Relaxed structures from a DFT study of Sn on Co's site at the basal ⟨a⟩ edge dislocation in Co (P63/mmc)

They can include metastable forms and reference structures, such as a clean host or a free molecule. Learned potentials proposed many of the starting structures, and made any amorphous part.

The defect in the dipole's cell (Co743Sn, net moment 1231.4 μB), relaxed in RPBE with the first 506 atoms held:
744
Lattice="39.1538 0 0 0.0682 24.4975 2.1788 0 0 8.7151" pbc="T T T"
Co 9.427 5.296 0.511
Co 12.111 5.293 0.528
Co 4.012 5.225 0.642
Co 6.728 5.303 0.561
Co 14.832 5.261 0.603
Co 38.115 0.956 0.746
Co 1.569 1.085 0.725
Co 17.309 1.12 0.718
Co 4.181 1.202 0.7
Co 14.694 1.227 0.691
Co 6.795 1.272 0.68
Co 9.428 1.291 0.673
Co 12.07 1.279 0.676
Co 25.227 4.828 0.71
Co 27.77 4.785 0.712
Co 30.311 4.782 0.713
Co 32.853 4.818 0.712
Co 22.678 4.904 0.705
Co 35.397 4.888 0.71
Co 20.113 5.01 0.694
Co 37.952 4.985 0.704
Co 1.378 5.101 0.686
Co 17.511 5.135 0.667
Co 35.516 0.841 0.763
Co 5.88 9.446 0.857
Co 10.704 9.447 0.927
Co 8.297 9.457 0.914
Co 13.114 9.45 0.887
Co 8.098 3.301 1.234
Co 10.758 3.294 1.22
Co 2.815 3.167 1.345
Co 16.056 3.208 1.316
Co 5.452 3.277 1.287
Co 13.414 3.287 1.257
Co 34.178 2.823 1.438
Co 36.756 2.914 1.421
Co 0.197 3.033 1.391
Co 18.688 3.068 1.37
Co 26.546 6.84 1.409
Co 29.05 6.818 1.407
Co 31.555 6.834 1.409
Co 24.046 6.899 1.417
Co 34.058 6.886 1.416
Co 21.556 6.989 1.432
Co 36.555 6.968 1.428
Co 39.034 7.077 1.449
Co 33.972 10.98 1.388
Co 36.426 11.074 1.426
Co 36.335 15.195 1.408
Co 19.091 7.109 1.463
Co 2.326 7.209 1.496
Co 16.668 7.256 1.538
Co 19.27 11.233 1.478
Co 38.873 11.199 1.466
Co 2.159 11.333 1.507
Co 16.831 11.371 1.524
Co 38.774 15.333 1.453
Co 2.073 15.455 1.482
Co 4.541 15.55 1.504
Co 16.923 15.485 1.489
Co 7.018 15.61 1.521
Co 9.498 15.634 1.53
Co 11.977 15.621 1.527
Co 14.454 15.571 1.511
Co 4.726 7.351 1.606
Co 4.603 11.448 1.552
Co 7.053 11.51 1.598
Co 9.497 11.519 1.625
Co 11.937 11.513 1.614
Co 14.385 11.471 1.573
Co 7.105 7.394 1.748
Co 14.284 7.38 1.679
Co 9.499 7.357 1.81
Co 11.901 7.366 1.789
Co 8.084 5.301 2.708
Co 10.768 5.293 2.689
Co 13.466 5.29 2.739
Co 2.685 5.163 2.847
Co 16.184 5.202 2.819
Co 5.364 5.279 2.782
Co 24.104 8.946 2.848
Co 26.58 8.887 2.831
Co 29.059 8.865 2.824
Co 31.539 8.88 2.83
Co 34.017 8.931 2.846
Co 36.408 13.135 2.837
Co 36.248 17.255 2.838
Co 36.815 0.895 2.934
Co 0.264 1.021 2.915
Co 2.875 1.147 2.892
Co 5.487 1.244 2.867
Co 16.001 1.18 2.883
Co 8.109 1.286 2.854
Co 10.75 1.288 2.852
Co 13.384 1.26 2.861
Co 26.499 4.802 2.89
Co 29.041 4.779 2.891
Co 31.582 4.795 2.891
Co 34.124 4.849 2.89
Co 23.953 4.862 2.887
Co 36.673 4.933 2.886
Co 0.084 5.042 2.875
Co 21.398 4.954 2.88
Co 18.818 5.07 2.862
Co 21.639 9.041 2.872
Co 36.488 9.019 2.867
Co 38.945 9.135 2.894
Co 19.189 9.169 2.905
Co 2.234 9.27 2.934
Co 38.848 13.268 2.879
Co 2.138 13.397 2.919
Co 16.854 13.429 2.932
Co 38.682 17.392 2.898
Co 2 17.507 2.923
Co 4.494 17.596 2.936
Co 14.507 17.618 2.94
Co 6.996 17.656 2.944
Co 9.501 17.681 2.947
Co 12.005 17.668 2.946
Co 1.774 21.559 2.94
Co 4.356 21.657 2.92
Co 6.929 21.723 2.91
Co 12.077 21.736 2.91
Co 14.652 21.68 2.919
Co 9.502 21.751 2.907
Co 16.754 9.315 2.956
Co 4.665 9.403 2.997
Co 14.325 9.43 3.032
Co 4.591 13.5 2.958
Co 14.402 13.522 2.971
Co 7.047 13.562 2.987
Co 9.499 13.581 2.998
Co 11.949 13.57 2.994
Co 38.328 21.434 2.974
Co 9.501 9.449 3.107
Co 7.091 9.462 3.068
Co 11.908 9.45 3.091
Co 6.774 3.299 3.437
Co 9.428 3.297 3.399
Co 12.088 3.293 3.412
Co 1.503 3.099 3.549
Co 17.375 3.14 3.523
Co 4.133 3.23 3.496
Co 14.736 3.26 3.465
Co 32.892 2.789 3.622
Co 35.466 2.864 3.609
Co 19.995 3.001 3.57
Co 38.051 2.971 3.586
Co 27.798 6.824 3.586
Co 30.302 6.821 3.586
Co 22.799 6.94 3.602
Co 25.295 6.865 3.591
Co 32.807 6.855 3.591
Co 35.308 6.923 3.6
Co 20.319 7.046 3.622
Co 37.798 7.02 3.615
Co 1.109 7.141 3.646
Co 32.744 10.949 3.552
Co 35.2 11.022 3.585
Co 37.65 11.134 3.625
Co 37.553 15.265 3.612
Co 0.845 15.397 3.647
Co 3.142 19.59 3.646
Co 15.861 19.616 3.647
Co 5.689 19.667 3.643
Co 8.231 19.712 3.642
Co 10.772 19.718 3.642
Co 13.314 19.685 3.644
Co 36.955 23.383 3.635
Co 0.411 23.512 3.613
Co 3.012 23.633 3.595
Co 5.606 23.722 3.579
Co 13.402 23.739 3.573
Co 15.998 23.662 3.589
Co 8.2 23.768 3.565
Co 10.802 23.773 3.561
Co 17.873 7.18 3.671
Co 3.531 7.281 3.721
Co 0.939 11.266 3.665
Co 18.051 11.304 3.68
Co 3.38 11.396 3.708
Co 15.61 11.429 3.727
Co 3.305 15.506 3.672
Co 15.69 15.533 3.68
Co 5.779 15.585 3.692
Co 8.258 15.627 3.706
Co 10.738 15.632 3.709
Co 13.216 15.601 3.699
Co 37.147 19.369 3.677
Co 0.583 19.487 3.654
Co 15.473 7.331 3.782
Co 5.828 11.487 3.755
Co 8.277 11.519 3.794
Co 10.717 11.517 3.803
Co 13.16 11.499 3.775
Co 5.916 7.396 3.861
Co 13.095 7.382 3.925
Co 8.299 7.373 3.97
Co 10.701 7.354 3.988
Co 6.728 5.302 4.919
Co 9.427 5.296 4.868
Co 12.111 5.294 4.886
Co 14.694 1.227 5.049
Co 6.795 1.272 5.037
Co 9.428 1.291 5.031
Co 12.07 1.279 5.034
Co 1.378 5.101 5.043
Co 17.511 5.135 5.024
Co 4.011 5.226 4.999
Co 14.831 5.261 4.96
Co 25.342 8.911 5.017
Co 27.82 8.871 5.004
Co 30.299 8.868 5.004
Co 32.779 8.901 5.016
Co 22.87 8.989 5.038
Co 35.254 8.971 5.035
Co 35.186 13.076 4.993
Co 37.628 13.2 5.037
Co 35.516 0.841 5.121
Co 38.115 0.956 5.104
Co 1.569 1.085 5.083
Co 17.309 1.12 5.075
Co 4.181 1.202 5.058
Co 25.227 4.828 5.067
Co 27.77 4.785 5.07
Co 30.311 4.782 5.07
Co 32.853 4.818 5.07
Co 22.678 4.904 5.063
Co 35.397 4.888 5.068
Co 20.113 5.01 5.052
Co 37.952 4.985 5.061
Co 20.412 9.102 5.065
Co 37.719 9.074 5.058
Co 1.014 9.201 5.09
Co 17.97 9.241 5.106
Co 3.45 9.34 5.14
Co 0.915 13.334 5.078
Co 18.077 13.368 5.088
Co 3.363 13.453 5.117
Co 15.628 13.481 5.131
Co 37.459 17.326 5.054
Co 0.76 17.452 5.092
Co 3.245 17.555 5.109
Co 5.744 17.63 5.119
Co 13.257 17.647 5.123
Co 15.755 17.58 5.113
Co 8.248 17.673 5.125
Co 10.753 17.679 5.126
Co 0.477 21.499 5.134
Co 3.067 21.612 5.108
Co 15.941 21.639 5.106
Co 5.642 21.695 5.093
Co 8.215 21.742 5.087
Co 10.789 21.749 5.087
Co 13.364 21.713 5.092
Co 5.88 9.446 5.214
Co 15.539 9.382 5.171
Co 13.114 9.45 5.245
Co 5.819 13.536 5.153
Co 8.274 13.576 5.174
Co 10.724 13.579 5.176
Co 13.175 13.552 5.164
Co 37.018 21.367 5.176
Co 10.704 9.447 5.285
Co 8.297 9.457 5.272
Co 5.452 3.278 5.645
Co 8.099 3.301 5.591
Co 10.759 3.294 5.577
Co 13.414 3.287 5.615
Co 0.197 3.033 5.748
Co 18.688 3.068 5.727
Co 2.815 3.167 5.703
Co 16.056 3.208 5.674
Co 33.972 10.98 5.746
Co 6.902 23.75 5.75
Co 9.5 23.775 5.739
Co 12.103 23.761 5.744
Co 34.178 2.823 5.795
Co 36.756 2.914 5.778
Co 26.546 6.84 5.767
Co 29.05 6.818 5.765
Co 31.555 6.834 5.767
Co 24.046 6.899 5.774
Co 34.058 6.886 5.774
Co 21.556 6.989 5.789
Co 36.555 6.968 5.786
Co 19.091 7.109 5.82
Co 39.034 7.077 5.806
Co 36.426 11.074 5.784
Co 19.27 11.233 5.835
Co 38.873 11.199 5.823
Co 36.335 15.195 5.766
Co 38.774 15.333 5.81
Co 2.073 15.455 5.839
Co 16.923 15.485 5.847
Co 38.447 19.429 5.842
Co 1.865 19.542 5.828
Co 4.416 19.633 5.823
Co 6.96 19.694 5.821
Co 9.501 19.72 5.82
Co 12.043 19.706 5.822
Co 14.587 19.655 5.824
Co 35.649 23.324 5.827
Co 38.261 23.447 5.803
Co 1.712 23.575 5.783
Co 17.298 23.608 5.777
Co 4.309 23.683 5.766
Co 14.7 23.706 5.76
Co 2.326 7.209 5.854
Co 16.668 7.256 5.895
Co 2.159 11.333 5.865
Co 4.603 11.448 5.91
Co 16.831 11.371 5.882
Co 14.385 11.471 5.93
Co 4.541 15.55 5.861
Co 7.018 15.61 5.879
Co 9.498 15.634 5.888
Co 11.977 15.621 5.884
Co 14.454 15.571 5.869
Co 4.726 7.352 5.964
Co 14.284 7.38 6.036
Co 7.053 11.51 5.956
Co 9.497 11.519 5.982
Co 11.937 11.513 5.972
Co 7.105 7.393 6.106
Co 11.901 7.366 6.147
Co 9.498 7.357 6.167
Co 10.768 5.293 7.047
Co 5.364 5.28 7.14
Co 8.084 5.301 7.065
Co 13.467 5.29 7.097
Co 2.875 1.147 7.249
Co 5.487 1.244 7.225
Co 16.001 1.18 7.24
Co 8.109 1.286 7.211
Co 10.75 1.288 7.21
Co 13.385 1.26 7.218
Co 26.499 4.802 7.247
Co 29.041 4.779 7.249
Co 31.582 4.795 7.249
Co 34.124 4.849 7.248
Co 23.953 4.862 7.244
Co 36.673 4.933 7.244
Co 0.084 5.042 7.233
Co 21.398 4.954 7.237
Co 18.818 5.07 7.22
Co 2.685 5.163 7.205
Co 16.184 5.202 7.176
Co 24.104 8.946 7.205
Co 26.58 8.887 7.188
Co 29.059 8.865 7.181
Co 31.539 8.88 7.188
Co 34.017 8.931 7.204
Co 21.639 9.041 7.229
Co 36.488 9.019 7.225
Co 36.408 13.135 7.194
Co 38.848 13.268 7.237
Co 36.248 17.255 7.195
Co 36.815 0.895 7.292
Co 0.264 1.021 7.273
Co 38.945 9.135 7.252
Co 19.189 9.169 7.262
Co 2.234 9.27 7.291
Co 16.754 9.314 7.314
Co 2.138 13.397 7.276
Co 16.854 13.429 7.289
Co 4.591 13.5 7.315
Co 14.402 13.522 7.328
Co 7.047 13.562 7.345
Co 38.682 17.392 7.256
Co 2 17.507 7.28
Co 4.494 17.596 7.293
Co 14.507 17.618 7.297
Co 6.996 17.656 7.302
Co 9.501 17.681 7.305
Co 12.005 17.668 7.304
Co 38.328 21.434 7.332
Co 1.774 21.558 7.298
Co 4.356 21.658 7.278
Co 6.929 21.723 7.268
Co 12.077 21.736 7.267
Co 14.652 21.68 7.276
Co 9.502 21.751 7.265
Co 4.665 9.403 7.354
Co 14.325 9.43 7.389
Co 7.091 9.461 7.426
Co 11.908 9.45 7.449
Co 9.499 13.581 7.356
Co 11.949 13.57 7.351
Co 9.501 9.449 7.464
Co 6.773 3.299 7.794
Co 9.428 3.296 7.756
Co 12.088 3.293 7.769
Co 14.736 3.26 7.823
Co 19.995 3.001 7.927
Co 38.051 2.971 7.944
Co 1.503 3.099 7.906
Co 17.375 3.14 7.881
Co 4.133 3.23 7.853
Co 27.798 6.824 7.944
Co 30.302 6.821 7.944
Co 25.295 6.865 7.948
Co 32.807 6.855 7.948
Co 32.744 10.949 7.909
Co 35.2 11.022 7.943
Co 5.605 23.722 7.937
Co 13.402 23.739 7.93
Co 15.998 23.662 7.947
Co 8.2 23.768 7.922
Co 10.802 23.773 7.919
Co 32.892 2.789 7.979
Co 35.466 2.864 7.967
Co 22.799 6.94 7.959
Co 35.308 6.923 7.958
Co 20.319 7.046 7.98
Co 37.798 7.02 7.973
Co 1.109 7.141 8.003
Co 17.873 7.18 8.028
Co 37.65 11.134 7.982
Co 0.939 11.266 8.022
Co 18.051 11.304 8.037
Co 37.553 15.265 7.969
Co 0.845 15.397 8.005
Co 3.305 15.506 8.03
Co 15.69 15.532 8.037
Co 5.779 15.585 8.049
Co 37.147 19.368 8.035
Co 0.583 19.487 8.012
Co 3.142 19.59 8.003
Co 15.861 19.616 8.005
Co 5.689 19.667 8
Co 8.231 19.712 7.999
Co 10.772 19.718 8
Co 13.314 19.685 8.001
Co 36.955 23.383 7.993
Co 0.411 23.512 7.971
Co 3.012 23.633 7.953
Co 3.531 7.281 8.078
Co 15.473 7.33 8.139
Co 3.38 11.396 8.066
Co 15.61 11.429 8.085
Co 5.828 11.487 8.112
Co 13.16 11.5 8.132
Co 8.258 15.627 8.063
Co 10.738 15.632 8.067
Co 13.216 15.601 8.056
Co 5.916 7.397 8.218
Co 8.276 11.519 8.152
Co 10.717 11.517 8.16
Co 8.298 7.372 8.327
Co 10.701 7.354 8.346
Co 13.095 7.382 8.282
Co 35.186 13.076 9.35
Co 25.342 8.911 9.374
Co 27.82 8.871 9.362
Co 30.299 8.868 9.361
Co 32.779 8.901 9.373
Co 22.87 8.989 9.395
Co 35.254 8.971 9.392
Co 20.412 9.102 9.423
Co 37.719 9.074 9.416
Co 1.014 9.201 9.448
Co 37.628 13.2 9.395
Co 0.915 13.334 9.435
Co 18.077 13.368 9.446
Co 37.459 17.326 9.411
Co 0.76 17.452 9.449
Co 5.642 21.695 9.45
Co 8.215 21.742 9.444
Co 10.789 21.749 9.444
Co 13.364 21.713 9.449
Co 17.97 9.241 9.464
Co 3.45 9.34 9.498
Co 15.539 9.382 9.529
Co 3.363 13.453 9.475
Co 5.819 13.536 9.511
Co 15.628 13.481 9.489
Co 8.274 13.576 9.531
Co 10.724 13.579 9.534
Co 13.175 13.551 9.521
Co 3.245 17.555 9.466
Co 5.744 17.63 9.477
Co 13.257 17.647 9.48
Co 15.755 17.58 9.471
Co 8.248 17.673 9.482
Co 10.753 17.679 9.484
Co 37.018 21.367 9.533
Co 0.477 21.499 9.492
Co 3.066 21.612 9.465
Co 15.941 21.639 9.463
Co 1.712 23.575 10.14
Co 17.298 23.608 10.134
Co 4.309 23.683 10.124
Co 6.902 23.75 10.108
Co 14.7 23.706 10.117
Co 9.5 23.776 10.097
Co 12.103 23.761 10.102
Co 38.447 19.429 10.2
Co 1.865 19.542 10.185
Co 4.416 19.632 10.18
Co 6.96 19.694 10.178
Co 9.501 19.72 10.178
Co 12.043 19.706 10.179
Co 14.587 19.655 10.181
Co 35.649 23.324 10.184
Co 38.261 23.447 10.16
Co 19.919 0.993 0.738
Co 27.727 0.73 0.789
Co 30.335 0.737 0.788
Co 25.123 0.776 0.773
Co 32.928 0.767 0.777
Co 22.521 0.876 0.755
Co 33.907 15.072 1.345
Co 29.032 2.749 1.446
Co 23.88 2.839 1.43
Co 26.457 2.771 1.442
Co 31.607 2.769 1.446
Co 21.293 2.943 1.408
Co 26.615 10.928 1.364
Co 29.067 10.91 1.358
Co 31.518 10.927 1.365
Co 24.16 10.99 1.394
Co 21.71 11.099 1.437
Co 24.249 15.091 1.352
Co 21.817 15.225 1.42
Co 19.378 15.365 1.46
Co 26.701 16.965 2.572
Co 31.478 17.104 2.597
Co 29.084 17.154 2.562
Co 29.078 12.963 2.732
Co 24.319 17.135 2.737
Co 33.856 17.122 2.721
Co 24.173 13.035 2.796
Co 26.631 12.965 2.754
Co 31.516 12.98 2.751
Co 33.964 13.029 2.792
Co 21.735 13.164 2.844
Co 23.827 0.824 2.947
Co 34.222 0.798 2.949
Co 21.225 0.927 2.928
Co 18.614 1.058 2.907
Co 19.298 13.302 2.888
Co 21.914 17.286 2.851
Co 19.475 17.423 2.902
Co 16.999 17.533 2.926
Co 17.226 21.59 2.933
Co 26.424 0.746 2.963
Co 29.028 0.734 2.974
Co 31.629 0.744 2.964
Co 22.416 21.348 2.995
Co 25.007 21.315 3.027
Co 35.708 21.303 3.019
Co 19.814 21.472 2.957
Co 30.449 21.214 3.107
Co 33.077 21.21 3.072
Co 27.832 21.283 3.094
Co 27.88 15.008 3.445
Co 30.28 15.038 3.442
Co 27.842 10.915 3.539
Co 30.293 10.915 3.539
Co 25.459 15.008 3.49
Co 32.694 15.039 3.49
Co 25.17 2.801 3.617
Co 27.744 2.756 3.624
Co 30.32 2.755 3.625
Co 22.589 2.888 3.599
Co 22.933 11.039 3.594
Co 25.386 10.954 3.557
Co 20.489 11.165 3.636
Co 35.121 15.128 3.558
Co 23.035 15.156 3.567
Co 20.6 15.298 3.621
Co 21.197 23.424 3.625
Co 18.595 23.549 3.606
Co 18.153 15.427 3.654
Co 34.51 19.247 3.728
Co 23.526 19.267 3.694
Co 20.979 19.402 3.667
Co 18.405 19.518 3.651
Co 26.445 23.223 3.667
Co 29.115 23.225 3.683
Co 31.74 23.23 3.678
Co 23.802 23.312 3.653
Co 34.348 23.278 3.66
Sn 26.37 19.197 3.776
Co 31.793 19.192 3.811
Co 29.227 19.203 3.853
Co 30.296 17.122 4.75
Co 27.909 17.063 4.769
Co 32.675 17.094 4.83
Co 27.853 12.962 4.921
Co 30.294 12.97 4.916
Co 32.739 12.996 4.949
Co 25.473 16.99 4.872
Co 25.404 12.991 4.958
Co 22.953 13.091 4.998
Co 20.517 13.233 5.045
Co 23.11 17.218 4.989
Co 35.049 17.184 4.966
Co 30.331 0.73 5.148
Co 25.128 0.776 5.137
Co 32.927 0.764 5.135
Co 22.525 0.868 5.114
Co 19.919 0.991 5.096
Co 20.696 17.359 5.06
Co 18.239 17.481 5.094
Co 18.52 21.532 5.122
Co 27.723 0.731 5.152
Co 34.392 21.245 5.223
Co 23.762 21.26 5.216
Co 21.123 21.405 5.155
Co 29.099 21.203 5.306
Co 31.754 21.198 5.275
Co 26.429 21.28 5.334
Co 29.081 15.035 5.615
Co 31.488 15.029 5.642
Co 26.615 10.929 5.724
Co 29.068 10.911 5.717
Co 31.518 10.927 5.722
Co 26.673 15.011 5.651
Co 24.238 15.069 5.714
Co 33.908 15.071 5.703
Co 29.032 2.749 5.803
Co 23.88 2.84 5.786
Co 26.456 2.774 5.8
Co 31.606 2.768 5.802
Co 21.294 2.942 5.764
Co 24.158 10.99 5.753
Co 21.709 11.098 5.794
Co 21.815 15.226 5.776
Co 19.377 15.366 5.818
Co 19.689 19.462 5.835
Co 17.131 19.569 5.828
Co 33.043 23.242 5.848
Co 25.122 23.258 5.846
Co 22.512 23.353 5.813
Co 19.898 23.484 5.792
Co 33.155 19.204 5.949
Co 22.279 19.338 5.862
Co 35.839 19.306 5.877
Co 27.782 23.221 5.858
Co 30.421 23.214 5.857
Co 24.929 19.182 6.009
Co 30.47 19.19 6.026
Co 27.855 19.183 6.096
Co 29.099 17.117 6.921
Co 26.689 17.118 6.952
Co 31.487 17.104 6.957
Co 26.629 12.971 7.119
Co 29.073 12.968 7.093
Co 31.514 12.978 7.109
Co 33.964 13.029 7.15
Co 24.299 17.101 7.106
Co 33.86 17.12 7.08
Co 24.178 13.037 7.16
Co 21.735 13.16 7.2
Co 19.298 13.301 7.245
Co 21.91 17.289 7.212
Co 26.425 0.747 7.322
Co 29.031 0.726 7.329
Co 31.632 0.743 7.319
Co 23.822 0.82 7.301
Co 34.223 0.798 7.306
Co 21.221 0.929 7.282
Co 18.613 1.059 7.264
Co 19.472 17.422 7.26
Co 16.999 17.533 7.283
Co 19.816 21.472 7.314
Co 17.227 21.59 7.29
Co 25.083 21.213 7.448
Co 33.078 21.21 7.428
Co 22.434 21.334 7.355
Co 35.708 21.302 7.376
Co 27.76 21.204 7.503
Co 30.43 21.201 7.47
Co 27.876 15.031 7.797
Co 30.283 15.034 7.804
Co 32.696 15.038 7.848
Co 27.842 10.914 7.895
Co 30.292 10.916 7.897
Co 25.387 10.953 7.913
Co 25.461 15.043 7.85
Co 23.026 15.143 7.931
Co 35.122 15.127 7.916
Co 25.169 2.801 7.973
Co 27.744 2.755 7.981
Co 30.32 2.754 7.981
Co 22.589 2.888 7.955
Co 22.933 11.041 7.952
Co 20.488 11.164 7.994
Co 20.598 15.297 7.978
Co 18.152 15.427 8.012
Co 20.977 19.402 8.021
Co 18.407 19.518 8.009
Co 26.446 23.219 8.029
Co 29.098 23.214 8.032
Co 31.735 23.222 8.032
Co 23.818 23.302 8.001
Co 34.347 23.278 8.017
Co 21.202 23.418 7.979
Co 18.595 23.549 7.963
Co 34.507 19.247 8.086
Co 23.603 19.262 8.061
Co 26.385 19.203 8.161
Co 29.115 19.195 8.199
Co 31.803 19.194 8.167
Co 27.884 17.118 9.089
Co 30.284 17.127 9.106
Co 25.507 17.108 9.189
Co 32.669 17.096 9.188
Co 25.399 12.995 9.313
Co 27.858 12.964 9.276
Co 30.294 12.974 9.276
Co 32.739 12.996 9.307
Co 23.117 17.21 9.343
Co 35.048 17.184 9.325
Co 22.955 13.096 9.36
Co 20.517 13.232 9.402
Co 20.699 17.359 9.419
Co 18.239 17.481 9.452
Co 21.113 21.41 9.509
Co 18.518 21.533 9.479
Co 29.127 21.213 9.65
Co 31.765 21.205 9.629
Co 34.394 21.246 9.581
Co 23.724 21.287 9.554
Co 26.42 21.187 9.664
Co 26.671 15 9.98
Co 29.078 15.045 9.976
Co 31.487 15.032 9.999
Co 24.864 19.223 10.198
Co 22.262 19.34 10.209
Co 35.839 19.306 10.234
Co 19.686 19.462 10.193
Co 17.13 19.569 10.185
Co 27.776 23.214 10.201
Co 30.423 23.219 10.214
Co 33.044 23.245 10.206
Co 25.124 23.26 10.183
Co 22.504 23.362 10.172
Co 19.896 23.486 10.15
Co 27.861 19.204 10.295
Co 33.155 19.206 10.306
Co 30.474 19.203 10.361
